Relaxed point defects in Ba3SbP (P21/c)

Each is one defect in a periodic cell, named by the atoms that it adds and removes. Nearby atoms may have rearranged, and its site needn't be the most stable one. Unless it was free, the lattice is the bulk crystal's, which may come from another functional.

S in place of one P atom (Ba36P11SSb12, atomic moments summing to 0.2 μB), loosely relaxed in r2SCAN+rVV10:
60
Lattice="1.6208 8.9483 -9.1771 -9.6334 8.9483 0.0412 8.0127 8.9483 9.1359" pbc="T T T"
Ba 1.684 8.915 -7.187
Sb -2.69 12.84 -7.079
Sb -4.556 17.302 -6.726
Ba 0.674 13.457 -6.613
Ba -1.607 10.077 -5.22
Ba 4.435 11.561 -4.826
P 0.235 7.11 -4.719
Ba -5.155 11.607 -4.699
P 0.24 15.991 -4.738
S 1.436 10.896 -4.545
Ba -2.742 15.153 -4.358
Ba 3.197 16.897 -3.875
Ba -6.401 16.851 -3.811
Ba 0.894 4.473 -2.556
Ba 0.798 13.431 -2.616
Sb -3.543 9.463 -2.37
Sb -3.521 18.487 -2.406
Sb 4.268 13.97 -2.223
Sb -5.371 14.024 -2.107
Ba -0.137 8.951 -2.005
Ba -0.114 17.916 -2.016
Ba -2.374 12.413 -0.813
Ba -2.401 3.474 -0.744
Ba -2.384 21.395 -0.72
Ba -6.033 10.792 -0.151
P -0.556 15.362 -0.161
Ba 3.599 19.756 -0.23
P -0.598 6.426 -0.144
Ba 3.658 10.806 -0.148
P -0.586 24.312 -0.131
P 0.613 11.47 0.078
P 0.561 20.449 0.139
P 0.576 2.562 0.191
Ba -3.646 7.074 0.19
Ba -3.592 16.039 0.215
Ba 6.006 16.037 0.154
Ba 2.388 5.482 0.738
Ba 2.387 14.42 0.698
Ba 2.4 23.345 0.708
Ba 0.108 8.97 1.998
Ba 0.11 17.91 2.011
Sb -4.303 12.827 2.189
Sb 5.353 12.859 2.163
Sb 3.499 8.372 2.413
Sb 3.507 17.33 2.402
Ba -0.916 13.414 2.567
Ba -0.892 22.38 2.61
Ba 6.452 9.952 3.837
Ba -3.203 9.916 3.871
Ba 2.807 11.579 4.4
P -1.403 15.969 4.431
P -0.228 10.889 4.71
P -0.199 19.84 4.741
Ba -4.431 15.279 4.792
Ba 5.211 15.299 4.762
Ba 1.577 16.906 5.297
Ba -0.711 13.436 6.577
Sb 4.524 9.513 6.729
Sb 2.669 14.001 6.962
Ba -1.708 17.9 7.174

S in place of one P atom (Ba72P23SSb24, charge +1), relaxed in r2SCAN+rVV10:
120
Lattice="11.2542 8.9483 -9.2183 11.2542 -8.9483 -9.2183 -17.6461 0 -9.0947" pbc="T T T"
Ba 4.94 -0.042 -25.546
Ba 1.638 0.988 -23.693
P 3.488 -1.865 -23.094
S 4.612 1.967 -22.879
Ba 0.443 -2.627 -22.728
Ba 6.47 -1.045 -22.201
Sb -0.226 0.589 -20.776
Sb 9.353 0.592 -20.823
Sb -2.089 -3.881 -20.501
Sb -2.093 5.061 -20.505
Ba 3.136 -0.037 -20.351
Ba 12.768 0.005 -20.417
Ba 0.844 -5.474 -19.068
Ba 0.834 3.478 -19.072
P 12.288 -2.53 -18.551
Ba -2.787 -7.097 -18.524
P 2.649 -2.54 -18.513
Ba -2.781 1.853 -18.536
Ba 6.89 1.853 -18.512
P 3.835 2.513 -18.305
P 13.454 2.538 -18.26
Ba 9.259 -1.856 -18.189
P -5.805 2.558 -18.166
P -5.806 -6.398 -18.114
Ba -0.375 -1.846 -18.138
Ba -0.364 7.098 -18.146
Ba 5.629 5.466 -17.652
Ba -3.997 -3.459 -17.602
Ba 5.625 -3.479 -17.632
Ba -4.003 5.46 -17.601
Ba 3.339 0.01 -16.356
Ba 12.974 0.003 -16.388
Ba -6.306 0.019 -16.311
Sb -1.07 -5.059 -16.153
Sb 8.574 -5.05 -16.217
Sb -1.056 3.892 -16.171
Sb 8.581 3.9 -16.209
Sb 16.379 -0.574 -15.992
Sb -2.906 -0.571 -15.924
Sb 6.734 -0.586 -15.947
Sb -2.926 8.36 -15.902
Ba 2.337 -4.477 -15.777
Ba 11.972 -4.469 -15.817
Ba -7.297 -4.406 -15.779
Ba 2.346 4.47 -15.796
Ba 11.972 4.483 -15.818
Ba -7.287 4.487 -15.729
Ba 0.055 -7.964 -14.498
Ba -9.596 1 -14.45
Ba 0.048 0.996 -14.493
Ba 9.687 0.997 -14.526
Ba -3.603 -6.332 -13.986
Ba 6.046 -6.322 -13.982
Ba 6.058 2.629 -13.959
Ba 15.675 2.635 -14.021
P -7.789 -1.936 -13.868
P 1.845 -1.93 -13.929
P 11.487 -1.93 -13.95
Ba -3.589 2.617 -13.948
P 1.842 7.01 -13.938
P 12.655 1.939 -13.66
P 3.015 -7.018 -13.631
Ba -1.186 -2.612 -13.559
Ba 8.457 -2.625 -13.594
P -6.623 1.934 -13.588
P 3.022 1.942 -13.649
Ba -1.172 6.308 -13.562
Ba 8.448 6.332 -13.604
Ba -10.827 -2.601 -13.511
Ba 14.45 -0.989 -13.092
Ba 4.811 7.951 -13.056
Ba -4.819 -0.992 -13.013
Ba 4.814 -0.995 -13.05
Ba 2.524 -4.474 -11.768
Ba 12.155 -4.464 -11.79
Ba 2.522 4.473 -11.769
Ba 12.153 4.484 -11.804
Ba -7.157 -4.461 -11.74
Ba -7.117 4.456 -11.714
Sb 7.765 -8.362 -11.624
Sb -1.87 0.578 -11.586
Sb 7.77 0.588 -11.618
Sb -11.504 0.588 -11.533
Sb -3.755 -3.93 -11.371
Sb 5.921 -3.894 -11.365
Sb 5.918 5.06 -11.366
Sb -3.719 5.048 -11.333
Ba -8.106 0.01 -11.151
Ba 1.531 0.002 -11.196
Ba 11.165 0.007 -11.227
Ba -0.759 -5.466 -9.908
Ba 8.869 -5.477 -9.944
Ba -0.761 3.473 -9.898
Ba 8.872 3.486 -9.938
Ba 5.232 -7.09 -9.396
P 10.66 -2.532 -9.361
Ba 5.238 1.86 -9.384
P 10.674 6.428 -9.353
P -8.588 -2.561 -9.318
P 1.025 -2.54 -9.335
Ba -4.395 1.854 -9.35
Ba -2.009 -1.865 -8.992
Ba 7.627 -1.838 -9.023
P -7.43 2.547 -8.999
P 2.207 2.546 -9.04
Ba 7.633 7.099 -9.022
Ba 3.998 -3.474 -8.466
Ba 4 5.478 -8.464
Ba 1.705 0.006 -7.174
Ba -7.917 -0.001 -7.142
Sb 6.976 -5.053 -7.021
Sb 6.962 3.904 -7.026
Sb -4.526 -0.589 -6.751
Sb 5.102 -0.58 -6.782
Ba -1.576 1.002 -5.317
Ba 4.421 2.627 -4.799
P 0.224 -1.925 -4.733
P 1.392 1.944 -4.434
Ba 3.192 -0.988 -3.871
Ba -0.091 0.009 -2.017

S in place of one P atom (Ba36P11SSb12, charge +1), relaxed in HSE06:
60
Lattice="1.6208 8.9483 -9.1771 -9.6334 8.9483 0.0412 8.0127 8.9483 9.1359" pbc="T T T"
Ba 1.712 8.916 -7.201
Sb -2.666 12.835 -6.979
Sb -4.546 17.309 -6.708
Ba 0.691 13.507 -6.642
Ba -1.614 9.944 -5.33
Ba 4.412 11.567 -4.825
P 0.248 7.098 -4.72
Ba -5.218 11.586 -4.739
P 0.225 15.97 -4.718
S 1.372 10.926 -4.542
Ba -2.798 15.273 -4.39
Ba 3.202 16.898 -3.876
Ba -6.395 16.834 -3.804
Ba 0.914 4.448 -2.568
Ba 0.887 13.446 -2.6
Sb -3.479 9.547 -2.426
Sb -3.526 18.5 -2.426
Sb 4.272 13.974 -2.215
Sb -5.328 14.006 -2.137
Ba -0.13 8.9 -1.979
Ba -0.117 17.904 -2.006
Ba -2.408 3.457 -0.721
Ba -2.413 12.416 -0.706
Ba -2.387 21.381 -0.722
P -0.571 15.338 -0.168
Ba 3.606 19.748 -0.192
P -0.595 6.408 -0.136
Ba -6.044 10.786 -0.145
Ba 3.644 10.801 -0.135
P -0.582 24.306 -0.12
P 0.586 11.472 0.038
Ba 6.009 16.034 0.13
P 0.573 20.453 0.136
P 0.576 2.566 0.184
Ba -3.629 7.111 0.188
Ba -3.596 16.059 0.192
Ba 2.41 5.497 0.723
Ba 2.39 14.427 0.713
Ba 2.389 23.363 0.715
Ba 0.129 8.988 1.993
Ba 0.114 17.914 2.003
Sb -4.321 12.821 2.19
Sb 5.335 12.851 2.151
Sb 3.504 8.365 2.415
Sb 3.51 17.315 2.411
Ba -0.924 13.44 2.578
Ba -0.92 22.39 2.609
Ba 6.431 9.954 3.832
Ba -3.203 9.942 3.865
Ba 2.809 11.588 4.426
P -1.395 15.972 4.446
P -0.228 10.881 4.696
P -0.225 19.827 4.732
Ba -4.424 15.268 4.772
Ba 5.219 15.267 4.751
Ba 1.583 16.891 5.3
Ba -0.689 13.417 6.578
Sb 4.516 9.525 6.734
Sb 2.693 14.021 7.006
Ba -1.729 17.877 7.172

S in place of one P atom (Ba36P11SSb12, atomic moments summing to 0.2 μB), relaxed in HSE06:
60
Lattice="1.6208 8.9483 -9.1771 -9.6334 8.9483 0.0412 8.0127 8.9483 9.1359" pbc="T T T"
Ba 1.687 8.923 -7.173
Sb -2.698 12.827 -7.084
Sb -4.552 17.283 -6.708
Ba 0.659 13.484 -6.624
Ba -1.614 10.099 -5.225
Ba 4.442 11.57 -4.813
P 0.249 7.105 -4.691
Ba -5.174 11.608 -4.68
P 0.247 15.991 -4.732
S 1.444 10.905 -4.552
Ba -2.748 15.164 -4.367
Ba 3.205 16.888 -3.879
Ba -6.38 16.836 -3.8
Ba 0.842 13.433 -2.592
Ba 0.906 4.462 -2.549
Sb -3.562 9.455 -2.366
Sb -3.52 18.487 -2.411
Sb 4.285 13.975 -2.222
Sb -5.361 14.018 -2.1
Ba -0.154 8.914 -1.983
Ba -0.122 17.905 -2.022
Ba -2.418 3.464 -0.756
Ba -2.404 12.39 -0.806
Ba -2.39 21.386 -0.721
Ba 3.595 19.743 -0.223
P -0.595 6.419 -0.123
Ba -6.044 10.784 -0.129
Ba 3.649 10.803 -0.141
P -0.548 15.37 -0.145
P -0.584 24.315 -0.122
P 0.605 11.474 0.064
Ba 6.017 16.056 0.148
P 0.557 20.451 0.114
P 0.56 2.556 0.183
Ba -3.646 7.07 0.189
Ba -3.589 16.039 0.204
Ba 2.39 5.488 0.742
Ba 2.399 14.434 0.703
Ba 2.397 23.356 0.701
Ba 0.121 8.982 1.996
Ba 0.127 17.937 2.01
Sb -4.318 12.821 2.19
Sb 5.342 12.861 2.155
Sb 3.512 8.37 2.412
Sb 3.523 17.347 2.411
Ba -0.933 13.426 2.553
Ba -0.899 22.404 2.606
Ba 6.448 9.959 3.832
Ba -3.213 9.908 3.86
Ba 2.804 11.582 4.405
P -1.399 15.973 4.437
P -0.232 10.89 4.687
Ba 5.219 15.312 4.734
P -0.207 19.848 4.727
Ba -4.421 15.274 4.774
Ba 1.586 16.893 5.291
Ba -0.705 13.418 6.567
Sb 4.522 9.516 6.719
Sb 2.674 13.995 6.96
Ba -1.721 17.88 7.166
